Relaxed surfaces of PTa4C2S2Pb (P-6m2)

Miller indices refer to the conventional cell with roughly a = 3.3 Å, c = 17.0 Å. A slab's termination, or an adsorbate's site, needn't be the most stable one. Unless it was free, the lattice is the bulk crystal's, which may come from another functional.

A (0001) slab (2 C, 1 P, 1 Pb, 2 S and 4 Ta atoms), relaxed in r2SCAN with the first 5 atoms held:
10
Lattice="3.3185 0 0 -1.6592 2.8739 0 0 0 29.071" pbc="T T F"
Pb 0 1.916 6.26
S 0 1.916 9.172
Ta 0 0 10.783
C 1.659 0.958 11.916
Ta 0 1.916 13.06
P 0 0 14.77
Ta 0 1.916 16.487
C 1.659 0.958 17.633
Ta 0 0 18.79
S 0 1.916 20.379

A (0001) slab with O added as an adsorbate (8 C, 1 O, 4 P, 4 Pb, 8 S and 16 Ta atoms), relaxed in r2SCAN with the first 20 atoms held:
41
Lattice="6.637 0 0 -3.3185 5.7478 0 0 0 29.071" pbc="T T F"
S 0 1.916 6.198
S 3.318 1.916 6.198
S -1.659 4.79 6.198
S 1.659 4.79 6.198
Ta 0 0 7.787
Ta 3.318 0 7.787
Ta -1.659 2.874 7.787
Ta 1.659 2.874 7.787
C 1.659 0.958 8.944
C 4.978 0.958 8.944
C 0 3.832 8.944
C 3.318 3.832 8.944
Ta 0 1.916 10.091
Ta 3.318 1.916 10.091
Ta -1.659 4.79 10.091
Ta 1.659 4.79 10.091
P 0 0 11.801
P 3.318 0 11.801
P -1.659 2.874 11.801
P 1.659 2.874 11.801
Ta 0 1.916 13.522
Ta 3.319 1.916 13.521
Ta -1.659 4.789 13.521
Ta 1.659 4.79 13.531
C 1.659 0.958 14.644
C 4.978 0.96 14.663
C -0.002 3.831 14.663
C 3.322 3.83 14.663
Ta 0.02 0.011 15.797
Ta 3.3 0.011 15.797
Ta -1.657 2.873 15.809
Ta 1.66 2.851 15.797
S 0.005 1.913 17.417
S 3.317 1.914 17.414
S -1.658 4.792 17.414
S 1.66 4.79 17.388
Pb 1.54 4.858 20.152
Pb 3.208 2.003 20.849
Pb -1.79 4.842 20.849
Pb -0.157 2.006 20.902
O 4.815 2.968 22.106

A (0001) slab (8 C, 4 P, 4 Pb, 8 S and 16 Ta atoms), relaxed in r2SCAN with the first 20 atoms held:
40
Lattice="6.637 0 0 -3.3185 5.7478 0 0 0 29.071" pbc="T T F"
S 0 1.916 6.198
S 3.318 1.916 6.198
S -1.659 4.79 6.198
S 1.659 4.79 6.198
Ta 0 0 7.787
Ta 3.318 0 7.787
Ta -1.659 2.874 7.787
Ta 1.659 2.874 7.787
C 1.659 0.958 8.944
C 4.978 0.958 8.944
C 0 3.832 8.944
C 3.318 3.832 8.944
Ta 0 1.916 10.091
Ta 3.318 1.916 10.091
Ta -1.659 4.79 10.091
Ta 1.659 4.79 10.091
P 0 0 11.801
P 3.318 0 11.801
P -1.659 2.874 11.801
P 1.659 2.874 11.801
Ta -0.002 1.917 13.521
Ta 3.316 1.917 13.522
Ta -1.661 4.791 13.522
Ta 1.659 4.79 13.526
C 1.657 0.959 14.654
C 4.977 0.959 14.66
C -0.001 3.832 14.66
C 3.318 3.832 14.665
Ta 0.009 0.012 15.805
Ta 3.309 0.005 15.798
Ta -1.655 2.871 15.807
Ta 1.654 2.86 15.805
S 0 1.916 17.419
S 3.317 1.916 17.415
S -1.66 4.791 17.415
S 1.658 4.791 17.398
Pb 1.63 4.807 20.272
Pb 3.31 1.897 20.426
Pb -1.647 4.807 20.426
Pb -0.009 1.921 21.159
